Crystal record: K2NaRhI4Br2 (C2/m)

This crystal was built from Rb2NaRhBr6 (P-3m1; itself a constructed crystal) by replacing 66.7% of the Br by I in an ordered pattern, then replacing Rb by K.

r2SCAN: meta-GGA DFT (our DFT code), gave the structure
HSE06: hybrid DFT (VASP), at the r2SCAN geometry
PBEsol: plane-wave DFT (VASP), relaxed for itself

Computing times, on virtual CPUs of a shared AMD EPYC server
Method | k-points | One run
r2SCAN (our DFT code) | 4×4×4 | 2 min on 1 CPU
PBEsol (VASP) | 4×4×4 | not given
r2SCAN+D3(BJ) (our DFT code) | 4×4×4 | 43 s on 1 CPU
MGGAC (VASP) | 4×4×4 | not given
HSE06 (VASP) | 2×2×2 | not given
DD-r2SCANH (VASP) | 2×2×2 | not given
One run is the wall time to compute the 10-atom cell from scratch, at fixed geometry with those k-points, plus any analysis of its bands, orbitals and charges, which differs between methods. One run of DD-r2SCANH (VASP) leaves out the run for its permittivity.

A machine-learned potential finds that this structure, once disturbed, distorts and gains at least 9 meV per atom. Spin-orbit coupling is left out of the properties listed below, though the crystal holds I. The formation energy's elemental references include the Br2 molecule and the I2 molecule.

Property | Method and value
Band gap (eV) | r2SCAN gives 1.61, HSE06 gives 2.27, PBEsol gives 1.33
Formation energy (eV/atom) | r2SCAN gives −1.299, PBEsol gives −1.159
Volume per atom (Å³) | r2SCAN gives 37.82, PBEsol gives 36.64
Harmonic-mean electron mass (m_e) | r2SCAN gives 0.931

In r2SCAN the gap is indirect; the conduction edge is mainly Rh d and I p. The hybrid DD-r2SCANH in the program VASP disagrees on the band gap, giving 3.26 eV. LDA in the program GPAW disagrees on the volume per atom, giving 33.05 Å³.

At 0 K, r2SCAN finds it unstable, with imaginary vibration at the zone centre (down to 31i cm⁻¹).

The crystal is monoclinic (C2/m). Its primitive cell in extended XYZ format, in Å:
10
Lattice="7.6589 0.1429 0.5339 -3.7057 6.7043 -0.5339 0.5132 -0.2963 7.3388" pbc="T T T"
Na 0 0 0
Br -1.656 5.521 4.566
Br 6.122 1.03 2.773
I 0.258 2.055 5.246
I 4.208 4.496 2.092
I 2.303 5.596 5.246
I 2.164 0.955 2.092
K 0.42 4.322 2.33
K 4.047 2.229 5.008
Rh 0.257 -0.148 3.669